Relaxed crystal structures

Pd5AuSn3 (P63/mcm), relaxed in r2SCAN:
{"group": "P6_3/mcm", "cell": {"a": 7.934, "c": 5.665}, "sites": [["Pd", "4d", "1/3", "2/3", 0], ["Pd", "6g", 0.3027, 0, 0.25], ["Au", "2b", 0, 0, 0], ["Sn", "6g", 0.6339, 0, 0.25]]}

Sr2Pd4Sn3 (Cmce), relaxed in r2SCAN:
{"group": "Cmce", "cell": {"a": 6.304, "b": 16.612, "c": 7.542}, "sites": [["Sr", "8f", 0, 0.1011, 0.4146], ["Pd", "8e", 0.25, 0.4277, 0.25], ["Pd", "8f", 0, 0.1711, 0.0118], ["Sn", "4a", 0, 0, 0], ["Sn", "8e", 0.25, 0.2628, 0.25]]}

Sr2Pd4Sn3 (P-62m), relaxed in r2SCAN:
{"group": "P-62m", "cell": {"a": 14.484, "c": 4.547}, "sites": [["Sr", "2c", "1/3", "2/3", 0], ["Sr", "3f", 0.5705, 0, 0], ["Sr", "3g", 0.1837, 0, 0.5], ["Pd", "1a", 0, 0, 0], ["Pd", "3g", 0.724, 0, 0.5], ["Pd", "6j", 0.1888, 0.37, 0], ["Pd", "6k", 0.1128, 0.4919, 0.5], ["Sn", "6k", 0.2853, 0.4728, 0.5], ["Sn", "3f", 0.8185, 0, 0], ["Sn", "3f", 0.3577, 0, 0]]}

Pd3Sn2As (Cmc21), relaxed in r2SCAN:
{"group": "Cmc2_1", "cell": {"a": 11.662, "b": 6.879, "c": 5.668}, "sites": [["Pd", "4a", 0, 0.0467, 0], ["Pd", "8b", 0.1349, 0.4597, 0.0095], ["Sn", "8b", 0.1761, 0.1655, 0.7159], ["As", "4a", 0, 0.3005, 0.3102]]}

Sr2Pd2Sn (Fdd2), relaxed in r2SCAN:
{"group": "Fdd2", "cell": {"a": 10.605, "b": 16.4, "c": 5.961}, "sites": [["Sr", "16b", 0.082, 0.2018, 0], ["Pd", "16b", 0.0858, 0.1254, 0.5037], ["Sn", "8a", 0, 0, 0.2532]]}

ScPd3Sn (Cmcm), relaxed in r2SCAN:
{"group": "Cmcm", "cell": {"a": 4.768, "b": 14.917, "c": 4.755}, "sites": [["Sc", "4c", 0, 0.1438, 0.25], ["Pd", "4c", 0, 0.5529, 0.25], ["Pd", "4c", 0, 0.7481, 0.25], ["Pd", "4c", 0, 0.9463, 0.25], ["Sn", "4c", 0, 0.3583, 0.25]]}

Pd3InSn (Cmcm), relaxed in r2SCAN:
{"group": "Cmcm", "cell": {"a": 4.788, "b": 14.98, "c": 4.785}, "sites": [["In", "4c", 0, 0.1417, 0.25], ["Pd", "4c", 0, 0.555, 0.25], ["Pd", "4c", 0, 0.7496, 0.25], ["Pd", "4c", 0, 0.9447, 0.25], ["Sn", "4c", 0, 0.3604, 0.25]]}
